Relaxed structures: P-3m1 Ho2O2Se(0001) on Fm-3m KBr(100)

5 cells of Ho2O2Se(0001) on 3 of KBr(100), with [1-100] along [001]; the film is strained by +3.6% and −0.3% in the plane and −1.1% along its normal. The learned potential PET-MAD placed the film on the substrate, for up to three pairs of terminations. DFT then relaxed up to 6 Å on each side of the interface, with the rest of the substrate held and the rest of the film rigid, and the same atoms of each slab alone.

The interface (18 Br, 30 Ho, 18 K, 30 O and 15 Se atoms), relaxed in r2SCAN+rVV10:
111
Lattice="4.6282 4.6282 0 -9.2563 4.6282 0 0 0 51.2" pbc="T T F"
Br -4.628 4.626 6.734
Br 0 4.626 6.734
Br -4.628 9.254 6.734
K -2.313 2.314 6.75
K -6.941 6.942 6.75
K -2.313 6.942 6.75
Br -2.319 2.313 10.015
Br 2.309 2.313 10.015
K -9.245 4.636 10.004
K -4.617 4.636 10.004
K 0.012 4.636 10.004
Br -2.319 6.941 10.015
Br 0 0 13.285
K -2.314 2.314 13.285
K 2.314 2.314 13.285
Br -4.628 4.628 13.285
Br 0 4.628 13.285
K -2.314 6.942 13.285
K 0 0 16.558
Br -2.314 2.314 16.558
Br 2.314 2.314 16.558
K -4.628 4.628 16.558
K 0 4.628 16.558
Br -2.314 6.942 16.558
Br 4.607 4.635 19.829
K -2.298 6.974 19.79
K -2.316 2.323 19.865
K 2.299 2.314 19.861
Br 0.004 4.631 19.852
Br -4.611 4.661 19.856
Br -2.277 7.045 22.97
K -0.029 4.607 23.133
K -4.62 4.682 23.128
K -4.681 9.196 23.102
Br -2.219 2.233 23.195
Br 2.223 2.348 23.219
O 3.713 4.284 25.827
O -0.086 3.436 25.859
O -3.864 2.448 26.014
O -6.489 5.117 25.962
O -2.884 6.058 26.063
Ho -1.64 1.847 26.341
Ho 2.121 2.717 26.311
Ho -3.427 8.245 26.528
Ho -0.721 5.523 26.603
Ho -4.402 4.555 26.674
Se 0.541 1.205 28.372
Se 1.505 4.87 28.392
Se -5.047 6.764 28.449
Se -5.963 3.021 28.513
Se -2.213 3.912 28.474
Ho -3.774 2.399 30.392
Ho -0.066 3.333 30.377
Ho 3.627 4.271 30.375
Ho -6.566 5.196 30.387
Ho -2.862 6.107 30.397
O -1.632 1.78 30.931
O 2.07 2.706 30.931
O -4.409 4.557 30.931
O -0.707 5.482 30.931
O -3.484 8.259 30.931
O -3.765 2.425 32.614
O -0.062 3.351 32.614
O 3.64 4.276 32.614
O -6.542 5.202 32.614
O -2.839 6.128 32.614
Ho -1.617 1.795 33.161
Ho 2.085 2.721 33.161
Ho -4.394 4.572 33.161
Ho -0.692 5.497 33.161
Ho -3.469 8.274 33.161
Se 0.541 1.175 35.108
Se -5.938 3.026 35.108
Se -2.235 3.952 35.108
Se 1.467 4.878 35.108
Se -5.012 6.729 35.108
Ho -3.779 2.409 37.055
Ho -0.076 3.335 37.055
Ho 3.626 4.261 37.055
Ho -6.556 5.186 37.055
Ho -2.853 6.112 37.055
O -1.632 1.78 37.602
O 2.07 2.706 37.602
O -4.409 4.557 37.602
O -0.707 5.482 37.602
O -3.484 8.259 37.602
O -3.765 2.425 39.285
O -0.062 3.351 39.285
O 3.64 4.276 39.285
O -6.542 5.202 39.285
O -2.839 6.128 39.285
Ho -1.623 1.792 39.851
Ho 2.079 2.718 39.851
Ho -4.4 4.569 39.851
Ho -0.697 5.495 39.851
Ho -3.474 8.272 39.851
Se 0.54 1.175 41.836
Se -5.939 3.027 41.836
Se -2.237 3.952 41.836
Se 1.466 4.878 41.836
Se -5.014 6.729 41.836
Ho -3.777 2.412 43.821
Ho -0.075 3.338 43.821
Ho 3.628 4.263 43.821
Ho -6.554 5.189 43.821
Ho -2.852 6.115 43.821
O -1.623 1.792 44.374
O 2.08 2.717 44.374
O -4.4 4.569 44.374
O -0.697 5.494 44.374
O -3.474 8.271 44.374

The strained slab of P-3m1 Ho2O2Se(0001) alone (30 Ho, 30 O and 15 Se atoms), relaxed in r2SCAN+rVV10:
75
Lattice="4.6282 4.6282 0 -9.2563 4.6282 0 0 0 32" pbc="T T F"
O -3.773 2.409 6.839
O -0.07 3.335 6.839
O 3.632 4.26 6.839
O -6.55 5.186 6.839
O -2.847 6.112 6.839
Ho -1.614 1.792 7.387
Ho 2.089 2.718 7.387
Ho -4.391 4.569 7.387
Ho -0.688 5.495 7.387
Ho -3.465 8.272 7.387
Se 0.543 1.171 9.332
Se -5.937 3.022 9.332
Se -2.234 3.948 9.332
Se 1.468 4.873 9.332
Se -5.011 6.724 9.332
Ho -3.777 2.404 11.279
Ho -0.075 3.33 11.279
Ho 3.628 4.255 11.279
Ho -6.554 5.181 11.279
Ho -2.852 6.107 11.279
O -1.63 1.774 11.824
O 2.072 2.7 11.824
O -4.407 4.551 11.824
O -0.705 5.477 11.824
O -3.481 8.254 11.824
O -3.762 2.419 13.507
O -0.06 3.345 13.507
O 3.643 4.271 13.507
O -6.539 5.196 13.507
O -2.837 6.122 13.507
Ho -1.615 1.789 14.055
Ho 2.087 2.715 14.055
Ho -4.392 4.566 14.055
Ho -0.689 5.492 14.055
Ho -3.466 8.269 14.055
Se 0.544 1.169 16.001
Se -5.936 3.021 16.001
Se -2.233 3.946 16.001
Se 1.469 4.872 16.001
Se -5.01 6.723 16.001
Ho -3.776 2.404 17.948
Ho -0.074 3.329 17.948
Ho 3.629 4.255 17.948
Ho -6.553 5.181 17.948
Ho -2.851 6.106 17.948
O -1.63 1.774 18.495
O 2.072 2.7 18.495
O -4.407 4.551 18.495
O -0.705 5.477 18.495
O -3.481 8.254 18.495
O -3.762 2.419 20.178
O -0.06 3.345 20.178
O 3.643 4.271 20.178
O -6.539 5.196 20.178
O -2.837 6.122 20.178
Ho -1.621 1.787 20.744
Ho 2.082 2.712 20.744
Ho -4.398 4.564 20.744
Ho -0.695 5.489 20.744
Ho -3.472 8.266 20.744
Se 0.542 1.17 22.729
Se -5.937 3.021 22.729
Se -2.235 3.947 22.729
Se 1.468 4.872 22.729
Se -5.011 6.724 22.729
Ho -3.775 2.406 24.714
Ho -0.072 3.332 24.714
Ho 3.63 4.258 24.714
Ho -6.552 5.183 24.714
Ho -2.849 6.109 24.714
O -1.621 1.786 25.267
O 2.082 2.712 25.267
O -4.397 4.563 25.267
O -0.695 5.489 25.267
O -3.472 8.266 25.267
